Relaxed structures from a DFT study of the aqueous equilibrium [Ga(H2O)6]³⁺ + C3H6NO3⁻ ⇌ [Ga(C3H6NO3)(H2O)4]²⁺ + 2 H2O; ligand, in any protonation state: L-serinate

They can include metastable forms and fragments. Learned potentials proposed many of the starting structures.

A dissolved species (3 C, 1 Ga, 14 H, 1 N and 7 O atoms, charge +2, singlet), relaxed in B3LYP-D4 in a continuum of water:
26
pbc="F F F"
Ga -0.92 0.311 0.383
N 0.285 -1.28 -0.071
C 1.697 -0.933 0.25
C 2.524 -0.648 -1.001
O 2.062 0.553 -1.628
C 1.739 0.272 1.215
O 0.639 0.943 1.353
O 2.79 0.556 1.783
H 0.188 -1.582 -1.046
H -0.015 -2.075 0.501
H 2.173 -1.779 0.762
H 2.436 -1.502 -1.692
H 3.578 -0.537 -0.705
O -2.532 -0.514 -0.531
O -1.994 1.928 0.922
O -0.422 1.334 -1.279
O -1.601 -0.605 2.076
H -1.309 -0.203 2.913
H -1.007 1.211 -2.046
H -2.772 1.785 1.49
H -2.404 -0.824 -1.446
H 2.524 0.68 -2.471
H -2.269 2.534 0.212
H -2.559 -0.757 2.159
H 0.509 1.101 -1.569
H -3.339 0.031 -0.536

A dissolved species (3 C, 1 Ga, 16 H, 1 N and 8 O atoms, charge +2, singlet), relaxed in B3LYP-D4 in a continuum of water:
29
pbc="F F F"
Ga -0.181 -0.034 1.774
N -0.921 -1.391 -2.435
C 0.403 -0.711 -2.334
C 0.294 0.737 -2.811
O -0.576 1.45 -1.931
C 0.901 -0.736 -0.889
O -0.007 -0.908 -0.003
O 2.098 -0.501 -0.671
H -0.862 -2.378 -2.149
H -1.273 -1.37 -3.403
H 1.107 -1.245 -2.983
H -0.106 0.75 -3.837
H 1.304 1.174 -2.815
O -0.157 0.975 3.562
O -0.308 1.777 0.778
O 1.832 0.235 1.821
O 0.284 -1.776 2.795
O -2.001 -0.319 2
H -1.622 -0.939 -1.83
H -0.817 2.297 -2.337
H -1.027 1.321 3.825
H 0.473 1.708 3.673
H -1.057 2.32 1.078
H -0.398 1.7 -0.209
H 2.173 -0.022 0.912
H 2.119 1.15 1.979
H 1.13 -2.197 2.564
H -0.398 -2.464 2.704
H -2.408 -0.603 1.17

A dissolved species (3 C, 1 Ga, 14 H, 1 N and 7 O atoms, charge +2, singlet), relaxed in B3LYP-D4 in a continuum of water:
26
pbc="F F F"
Ga 0.81 -0.151 -0.704
N -1.761 1.701 0.639
C -1.263 0.749 1.678
C -1.555 -0.693 1.292
O -0.931 -1.013 0.034
C 0.236 1.004 1.958
O 1.073 0.717 1.016
O 0.575 1.453 3.049
H -2.753 1.522 0.43
H -1.2 1.622 -0.276
H -1.814 0.951 2.604
H -2.64 -0.837 1.185
H -1.174 -1.356 2.082
O 0.561 -1.424 -2.285
O 2.621 0.499 -1.35
O 1.877 -1.736 0.04
O -0.127 1.298 -1.441
H -1.694 2.672 0.971
H -1.105 -1.936 -0.214
H 0.044 -1.077 -3.033
H 1.376 -1.799 -2.664
H 3.271 -0.176 -1.613
H 2.575 1.142 -2.079
H 2.127 -1.621 0.974
H 1.443 -2.605 -0.019
H -0.572 1.093 -2.277

A dissolved species (3 C, 1 Ga, 14 H, 1 N and 7 O atoms, charge +2, singlet), relaxed in B3LYP-D4 in a continuum of water:
26
pbc="F F F"
Ga 1.001 -0.115 -0.27
N -0.877 -0.921 -0.347
C -1.87 0.172 -0.538
C -2.649 0.483 0.736
O -1.776 1.055 1.716
C -1.166 1.44 -1.068
O 0.128 1.461 -0.988
O -1.84 2.365 -1.514
H -0.912 -1.565 -1.143
H -1.1 -1.484 0.481
H -2.605 -0.132 -1.295
H -3.102 -0.446 1.118
H -3.452 1.193 0.489
O 0.796 0.521 1.634
O 2.797 0.805 -0.253
O 1.819 -1.863 0.345
O 1.443 -0.743 -2.159
H -2.256 1.181 2.549
H -0.164 0.73 1.837
H 1.113 -0.088 2.323
H 3.18 1.001 0.621
H 3.508 0.417 -0.793
H 2.788 -1.863 0.45
H 1.455 -2.242 1.166
H 2.212 -1.329 -2.277
H 1.528 -0.034 -2.82

A dissolved species with 12 outer waters (3 C, 1 Ga, 38 H, 1 N and 19 O atoms, charge +2, singlet), relaxed in B3LYP-D4 in a continuum of water:
62
pbc="F F F"
Ga -0.316 0.308 -0.417
N -2.147 -0.643 -0.486
C -3.239 0.34 -0.687
C -4.08 0.551 0.571
O -3.306 1.203 1.573
C -2.666 1.687 -1.168
O -1.386 1.843 -1.046
O -3.421 2.55 -1.613
H -2.136 -1.302 -1.277
H -2.292 -1.209 0.357
H -3.917 -0.021 -1.473
H -4.434 -0.43 0.929
H -4.956 1.163 0.306
O -0.704 0.872 1.537
O 1.324 1.428 -0.403
O 0.663 -1.299 0.225
O 0.121 -0.23 -2.314
H -3.784 1.174 2.44
H -1.687 1.028 1.658
H -0.448 0.208 2.235
H 1.447 1.983 0.417
H 2.199 0.998 -0.616
H 1.359 -1.044 0.901
H 0.058 -1.943 0.693
H 0.966 -0.758 -2.41
H 0.194 0.533 -2.971
O -1.904 -2.017 -3.138
H -1.557 -2.921 -3.178
H -1.113 -1.449 -3.039
O 3.232 -3.476 -0.723
H 2.877 -2.874 -1.417
H 2.453 -3.785 -0.236
O -0.125 3.864 -2.406
H 0.664 4.132 -1.911
H -0.598 3.236 -1.81
O -1.087 -2.692 1.646
H -0.962 -3.638 1.817
H -0.799 -2.23 2.465
O 4.518 -1.569 0.714
H 4.132 -2.354 0.241
H 5.415 -1.814 0.986
O -4.64 1.114 3.92
H -4.438 1.867 4.499
H -4.418 0.332 4.451
O 0.314 1.728 -4.057
H 1.191 1.746 -4.468
H 0.247 2.57 -3.54
O 2.43 -0.56 2.081
H 3.28 -0.929 1.732
H 2.509 0.404 1.997
O 0.051 -0.921 3.411
H 1.008 -0.913 3.192
H -0.021 -0.677 4.346
O 2.421 -1.536 -2.545
H 2.991 -0.829 -2.148
H 2.725 -1.646 -3.459
O 3.676 0.335 -1.048
H 4.118 -0.255 -0.387
H 4.354 0.948 -1.369
O 1.263 2.855 1.837
H 0.479 2.305 2.047
H 1.906 2.661 2.536

A dissolved species with 12 outer waters (3 C, 1 Ga, 40 H, 1 N and 20 O atoms, charge +2, singlet), relaxed in B3LYP-D4 in a continuum of water:
65
pbc="F F F"
Ga 1.289 -0.296 0.914
N -0.231 -1.359 -2.599
C 1.111 -0.904 -3.057
C 0.993 0.452 -3.758
O 0.459 1.441 -2.883
C 2.072 -0.821 -1.863
O 1.613 -1.296 -0.765
O 3.176 -0.279 -1.999
H -0.202 -2.231 -2.042
H -0.88 -1.48 -3.411
H 1.497 -1.646 -3.772
H 0.359 0.353 -4.651
H 1.997 0.761 -4.077
O 1.232 0.831 2.59
O 0.828 1.438 -0.173
O 3.261 0.258 0.749
O 1.932 -1.853 2.008
O -0.51 -0.877 0.984
H -0.672 -0.66 -1.981
H -0.514 1.513 -3.049
H 0.34 1.217 2.83
H 1.903 1.561 2.612
H -0.002 1.88 0.168
H 0.697 1.373 -1.157
H 3.524 0.258 -0.199
H 3.489 1.131 1.157
H 1.774 -2.755 1.598
H 1.528 -1.857 2.916
H -1.051 -0.395 0.327
O -4.214 -0.716 0.843
H -3.622 -0.806 1.628
H -4.493 -1.62 0.632
O -2.074 -1.114 -4.731
H -2.904 -1.611 -4.682
H -2.28 -0.227 -4.352
O 1.51 -4.19 0.837
H 0.652 -3.986 0.384
H 1.313 -4.908 1.457
O -2.217 1.271 -3.347
H -2.781 2.04 -3.516
H -2.42 0.97 -2.421
O -2.307 -0.736 2.866
H -2.258 -1.451 3.517
H -1.552 -0.886 2.213
O -1.203 1.687 3.236
H -1.352 2.155 4.072
H -1.705 0.832 3.285
O 2.345 3.841 0.009
H 1.696 4.553 0.121
H 1.81 3.032 -0.142
O -1.425 2.557 0.689
H -1.559 3.509 0.566
H -1.444 2.386 1.663
O -0.716 -3.207 -0.355
H -1.587 -3.6 -0.201
H -0.689 -2.37 0.191
O 3.269 2.539 2.174
H 3.938 2.94 2.748
H 3.014 3.213 1.493
O -2.32 0.416 -0.812
H -3.074 -0.007 -0.334
H -2.138 1.245 -0.315
O 0.887 -1.427 4.454
H -0.067 -1.602 4.489
H 0.952 -0.482 4.222
